Relaxed structures from a DFT study of interstitial N in a stack of amorphous Al2O3 between W(110) electrodes with 6.2 more O per nm²

They can include metastable forms and reference structures, such as a clean host or a free molecule. Learned potentials proposed many of the starting structures, and made any amorphous part.

A periodic cell (Al66O113W80), relaxed in r2SCAN:
259
Lattice="10.3903 0 0 -0.9665 10.9352 0 0.2203 -0.4904 27.9733" pbc="T T T"
W 0.63 0.213 0.013
W 5.701 1.454 0.002
W 0.159 5.686 0.021
W 5.03 9.566 0.023
W 2.404 10.219 0
W 3.127 2.177 0.14
W 0.515 2.807 0.067
W 5.644 4.118 0.099
W 5.196 6.918 0.051
W 2.655 7.597 0.091
W 4.591 0.426 2.221
W 1.945 1.115 2.245
W 9.64 1.822 2.207
W 7.022 2.472 2.225
W 4.33 3.178 2.247
W 1.667 3.882 2.202
W 9.403 4.558 2.18
W 6.763 5.208 2.2
W 1.428 6.61 2.213
W 9.19 7.286 2.189
W 6.529 7.948 2.164
W 1.198 9.335 2.196
W 8.937 10.012 2.157
W 6.263 10.663 2.171
W 4.094 5.906 2.269
W 3.854 8.638 2.271
W 8.447 0.772 4.442
W 0.22 5.567 4.443
W 7.96 6.245 4.438
W -0.027 8.306 4.448
W 7.712 8.978 4.439
W 5.061 9.649 4.446
W 0.7 0.082 4.471
W 5.781 1.449 4.467
W 3.12 2.133 4.473
W 0.468 2.829 4.466
W 8.194 3.517 4.462
W 5.555 4.181 4.471
W 2.881 4.877 4.468
W 5.309 6.911 4.465
W 2.626 7.624 4.478
W 2.38 10.349 4.499
W 4.562 0.435 6.707
W 9.648 1.788 6.705
W 7.016 2.472 6.707
W 4.33 3.155 6.709
W 1.652 3.852 6.693
W 9.404 4.537 6.722
W 6.744 5.231 6.728
W 4.077 5.913 6.688
W 1.411 6.57 6.694
W 9.146 7.281 6.69
W 6.506 7.963 6.691
W 3.793 8.631 6.695
W 8.894 10.051 6.714
W 6.268 10.706 6.677
W 1.914 1.103 6.776
W 1.179 9.327 6.752
W 5.071 9.773 8.748
W -0.179 8.287 8.811
W 3.15 2.181 8.859
W 8.253 3.567 8.876
W 5.609 4.185 8.859
W 2.844 4.878 8.865
W 0.115 5.697 8.925
W 7.899 6.251 8.942
W 5.121 7.022 8.92
W 7.666 8.883 8.94
W 0.628 0.141 8.984
W 8.367 0.86 9.014
W 5.724 1.545 9.019
W 0.482 2.789 8.996
W 2.511 7.642 8.989
W 2.393 10.279 9.11
O 4.48 5.314 10.147
O 6.613 10.135 10.145
O 2.157 3.444 10.237
O 1.752 5.944 10.239
O 10.076 4.164 10.327
O 7.176 4.554 10.268
O 6.837 7.339 10.313
O 4.126 1.202 10.496
O 10.019 1.374 10.452
O 0.94 10.622 10.506
O 6.981 1.489 10.57
O 2.627 8.851 10.854
Al 4.361 8.447 11.001
Al 1.106 4.431 11.577
Al 6.982 0.08 11.721
Al 8.794 9.81 11.744
Al 4.366 5.376 11.89
Al 1.237 9.605 11.941
O 5.035 7 12.149
Al 6.946 7.151 12.165
O 8.393 8.199 12.227
O 5.319 9.38 12.193
O 8.649 0.124 12.292
Al 4.11 1.136 12.276
Al 9.79 1.657 12.304
O 5.454 4.138 12.403
O 0.845 2.826 12.463
Al 7.299 4.145 12.476
O 8.016 5.765 12.505
O 0.78 7.978 12.521
O 2.808 5.322 12.645
O 0.373 5.603 12.708
O 8.402 2.754 12.76
Al 9.56 6.896 12.763
O -0.258 10.37 12.804
O 5.783 0.875 12.896
O 2.426 10.552 12.922
O 3.523 2.577 13.17
Al 1.84 6.723 13.201
Al 5.058 8.328 13.653
O 3.289 8.087 13.812
Al 1.851 2.571 13.866
O 6.527 7.388 14.046
Al 4.964 3.457 14.063
O 9.982 1.299 14.181
O 6.768 3.921 14.295
Al 2.536 9.57 14.441
Al 8.48 2.176 14.503
O 9.358 7.353 14.527
Al 5.832 0.403 14.626
Al 0.745 -0.078 14.677
O 5.424 9.633 14.847
O 2.085 1.134 14.865
O 1.606 6.569 15.043
O 0.926 9.291 15.022
O 4.932 1.976 15.189
O 1.471 3.723 15.198
O 4.137 4.546 15.308
Al 7.773 7.394 15.279
O 7.238 1.249 15.394
O 8.954 3.525 15.556
Al 2.459 5.126 15.554
Al 0.333 7.726 15.587
O 3.351 10.635 15.588
Al 7.516 4.49 15.77
Al 3.39 1.156 16.063
Al 0.091 3.604 16.396
O 7.94 6.039 16.388
O 7.397 8.707 16.419
O -0.765 10.58 16.385
Al 5.698 9.161 16.545
Al 6.162 2.074 16.672
O 6.297 3.81 16.782
Al 4.629 4.296 17.123
O 4.506 8.043 17.135
O 0.214 5.152 17.24
O -0.549 7.831 17.159
O 2.859 5.237 17.306
Al 8.806 9.323 17.32
O 2.436 0.729 17.542
O 0.166 2.328 17.468
O 4.378 2.325 17.465
Al 0.54 0.731 17.9
O 5.397 10.234 17.935
Al 9.124 6.16 17.962
O 7.142 1.731 18.065
Al 3.79 6.766 18.128
O 5.204 5.634 18.199
O 2.437 8.279 18.393
O 8.294 10.577 18.436
Al 1.47 5.269 18.627
Al 3.909 9.358 18.602
Al 3.549 1.333 18.745
O 8.222 4.586 18.674
Al 7.674 0.255 18.917
O 7.846 6.964 19.115
Al 7.714 2.978 19.216
Al 6.647 5.41 19.268
O 0.226 6.438 19.305
Al 1.013 8.075 19.444
O 4.194 -0.105 19.602
O 2.919 6.068 19.572
O -0.043 9.385 19.635
O 0.984 1.097 19.73
O 6.095 3.618 19.745
O 0.924 4.088 19.829
O 3.336 2.586 19.945
O 4.577 8.269 19.915
O 8.476 1.658 20.073
Al 1.588 2.592 20.402
O 6.202 10.535 20.587
Al 0.884 -0.309 20.826
Al 3.358 7.223 20.814
Al -0.183 5.221 20.872
Al 7.87 7.154 20.895
Al 4.844 3.186 20.958
O 6.483 6.006 21.002
O 1.789 7.996 21.096
Al 5.52 9.037 21.28
Al 4.019 0.062 21.437
O 9.012 4.093 21.432
Al 8.336 0.657 21.486
O 9.461 6.805 21.546
O 3.934 4.535 21.791
O 9.818 -0.275 21.871
O 2.27 0.17 21.92
O 4.838 1.601 21.867
O 7.174 8.48 21.881
O 1.145 5.558 22.045
O 4.013 9.652 22.132
O 1.659 2.754 22.171
O 6.167 3.744 22.343
O 4.378 7.145 22.261
Al 5.393 5.533 22.388
Al 0.72 7.315 22.389
Al 2.324 4.376 22.524
Al 7.917 3.486 22.561
O 7.596 1.709 22.685
Al 8.481 9.145 23.127
O -0.113 8.661 23.214
Al 5.885 2.021 23.286
Al 1.516 1.315 23.398
Al 3.627 8.414 23.508
O 2.159 7.239 23.74
O 5.907 5.836 24.073
O 0.006 2.13 24.217
O 7.576 10.413 24.164
O 5.699 0.491 24.263
O 3.078 1.629 24.278
O 8.024 3.794 24.319
O 2.564 4.522 24.263
O 8.129 7.775 24.362
O 5.284 8.638 24.371
O 2.539 9.651 24.399
O 0.94 -0.089 24.467
O 5.268 3.123 24.636
O -0.114 5.312 24.678
Al 0.784 9.232 24.763
Al 5.939 10.267 24.837
Al 4.059 0.293 24.915
Al 9.702 3.603 24.942
Al 1.57 6.012 24.937
Al 6.489 7.312 24.915
Al 3.527 3.222 25.006
Al 9.755 0.551 25.112
Al 6.482 4.463 25.212
Al 9.198 6.682 25.38
O 0.399 7.564 25.58
O 7.654 5.809 25.877
O 8.647 1.537 26.192
O 6.854 -0.39 26.616
O 2.742 2.979 26.568
O 5.136 4.851 26.551
O 2.151 5.709 26.618
O 6.309 7.88 26.649
O 1.018 9.645 26.641
O 8.757 10.156 26.563
O 4.234 0.459 26.664
O 10.162 3.562 26.691
W 0.212 7.818 27.761
W 8.605 0.313 27.882
W 8.329 2.891 27.857
W 8.195 5.728 27.911
W 8.087 8.388 27.936
W 3.179 4.424 27.958
